Relaxed crystal structures

Fe6Ge5 (C2/m), relaxed in r2SCAN:
{"group": "C2/m", "cell": {"a": 9.848, "b": 7.941, "c": 7.772, "beta": 107.58}, "sites": [["Fe", "4e", 0.25, 0.25, 0], ["Fe", "4g", 0, 0.2514, 0], ["Fe", "4i", 0.0634, 0, 0.7728], ["Fe", "4i", 0.387, 0, 0.52], ["Fe", "8j", 0.1988, 0.247, 0.3231], ["Ge", "4i", 0.1386, 0, 0.5018], ["Ge", "4i", 0.151, 0, 0.1108], ["Ge", "4i", 0.346, 0, 0.8849], ["Ge", "8j", 0.0603, 0.3024, 0.7123]]}

Fe3InGe2 (P6/mmm), relaxed in r2SCAN:
{"group": "P6/mmm", "cell": {"a": 5.205, "c": 3.978}, "sites": [["Fe", "3f", 0.5, 0, 0], ["In", "1a", 0, 0, 0], ["Ge", "2d", "1/3", "2/3", 0.5]]}

MnFe3Al4 (P4/mmm), relaxed in r2SCAN:
{"group": "P4/mmm", "cell": {"a": 5.314, "c": 3.697}, "sites": [["Mn", "1a", 0, 0, 0], ["Fe", "1c", 0.5, 0.5, 0], ["Fe", "2f", 0, 0.5, 0], ["Al", "4k", 0.2513, 0.2513, 0.5]]}

MnFe3Al4 (P4/mmm), no spin, relaxed in r2SCAN:
{"group": "P4/mmm", "cell": {"a": 5.728, "c": 2.836}, "sites": [["Mn", "1a", 0, 0, 0], ["Fe", "1c", 0.5, 0.5, 0], ["Fe", "2f", 0, 0.5, 0], ["Al", "4k", 0.2548, 0.2548, 0.5]]}

RbFe2As2 (I4/mmm), relaxed in r2SCAN:
{"group": "I4/mmm", "cell": {"a": 3.956, "c": 14.584}, "sites": [["Rb", "2a", 0, 0, 0], ["Fe", "4d", 0, 0.5, 0.25], ["As", "4e", 0, 0, 0.3466]]}
